Relaxed structures: I41/amd Mo2N(100) on Pm-3m BaSnO3(100)

1 cell of Mo2N(100) on 2 of BaSnO3(100), with [010] along [010]; the film is strained by +4.2% and −3.1% in the plane and −1.2% along its normal. The learned potential PET-MAD placed the film on the substrate, for up to three pairs of terminations. DFT then relaxed up to 6 Å on each side of the interface, with the rest of the substrate held and the rest of the film rigid, and the same atoms of each slab alone.

The interface (10 Ba, 24 Mo, 12 N, 30 O and 10 Sn atoms), relaxed in r2SCAN+rVV10:
86
Lattice="4.1233 0 0 0 8.2465 0 0 0 44.8" pbc="T T F"
O 2.059 2.06 6.675
O 2.059 6.183 6.675
Ba 0.001 4.122 6.799
Ba 0.001 8.245 6.799
O 0 2.06 8.735
Sn 2.061 2.059 8.713
O 2.062 4.122 8.735
O 0 6.183 8.735
Sn 2.061 6.183 8.713
O 2.062 8.245 8.735
O 2.061 2.062 10.784
Ba 4.121 4.12 10.813
O 2.061 6.185 10.784
Ba 4.121 8.244 10.813
O 2.062 0 12.847
O 0 2.062 12.847
Sn 2.062 2.062 12.847
O 2.062 4.123 12.847
O 0 6.185 12.847
Sn 2.062 6.185 12.847
Ba 0 0 14.909
O 2.062 2.062 14.909
Ba 0 4.123 14.909
O 2.062 6.185 14.909
O 2.062 0 16.971
O 0 2.062 16.971
Sn 2.062 2.062 16.971
O 2.062 4.123 16.971
O 0 6.185 16.971
Sn 2.062 6.185 16.971
Ba 0 0 19.032
O 2.062 2.062 19.032
Ba 0 4.123 19.032
O 2.062 6.185 19.032
O 2.062 0.005 21.111
O 0.001 2.071 21.112
Sn 2.062 2.068 21.077
O 2.062 4.133 21.139
O 0.001 6.19 21.135
Sn 2.062 6.194 21.101
O 2.063 2.034 23.136
Ba 0.001 4.176 23.18
O 2.063 6.232 23.195
Ba 0.001 8.227 23.166
Sn 2.063 2.069 25.134
O 2.064 4.087 25.215
O 0.002 6.204 25.176
Sn 2.063 6.23 25.275
O 2.064 0.058 25.359
O 0.002 2.043 25.364
N 2.064 2.263 27.33
Mo 2.064 4.403 27.379
Mo 0.003 5.976 27.421
N 0.002 8.105 27.466
Mo 2.064 0.025 27.607
Mo 0.002 2.012 27.603
Mo 0.003 0.025 29.537
Mo 2.063 2.03 29.492
N 2.064 4.173 29.483
N 0.003 6.129 29.517
Mo 0.003 3.988 29.567
Mo 2.064 6.337 29.576
N 2.064 1.978 31.621
Mo 0.003 2.24 31.641
Mo 2.064 4.12 31.647
Mo 0.003 6.216 31.646
N 0.003 0.124 31.667
Mo 2.065 8.106 31.67
Mo 2.063 2.127 33.715
Mo 0.003 3.999 33.718
Mo 2.067 6.355 33.717
Mo 0.003 8.226 33.719
N 2.063 4.241 33.795
N 0.003 6.111 33.793
N 0.002 0.124 35.808
N 2.064 1.975 35.805
Mo 0.004 2.295 35.836
Mo 2.064 8.05 35.835
Mo 2.062 4.155 35.926
Mo 0.003 6.19 35.927
Mo 4.123 0.133 37.791
Mo 2.068 1.97 37.787
Mo 0.001 4.224 37.86
Mo 2.062 6.124 37.856
N 2.062 3.991 38.165
N 0.001 6.347 38.161

The strained slab of I41/amd Mo2N(100) alone (24 Mo and 12 N atoms), relaxed in r2SCAN+rVV10:
36
Lattice="4.1233 0 0 0 8.2465 0 0 0 24" pbc="T T F"
N 2.069 2.332 6.596
N 0.007 8.205 6.596
Mo 2.068 4.433 6.822
Mo 0.007 6.104 6.821
Mo 2.068 0.192 6.856
Mo 0.007 2.099 6.857
Mo 0.007 0.121 8.794
Mo 2.068 2.168 8.793
N 2.069 4.308 8.817
N 0.007 6.229 8.816
Mo 0.007 4.062 8.9
Mo 2.069 6.476 8.9
N 0.007 0.206 10.922
N 2.068 2.086 10.921
Mo 0.007 2.335 10.973
Mo 2.068 4.228 10.977
Mo 0.007 6.311 10.976
Mo 2.069 8.204 10.971
Mo 0.007 0.075 13.024
Mo 2.067 2.222 13.02
Mo 0.007 4.094 13.023
Mo 2.071 6.45 13.022
N 2.067 4.336 13.1
N 0.007 6.206 13.098
N 0.006 0.22 15.113
N 2.068 2.07 15.11
Mo 0.008 2.39 15.141
Mo 2.069 8.146 15.14
Mo 2.066 4.25 15.231
Mo 0.008 6.285 15.232
Mo 0.004 0.228 17.096
Mo 2.072 2.065 17.092
Mo 0.005 4.319 17.165
Mo 2.067 6.219 17.161
N 2.066 4.087 17.47
N 0.005 6.442 17.466
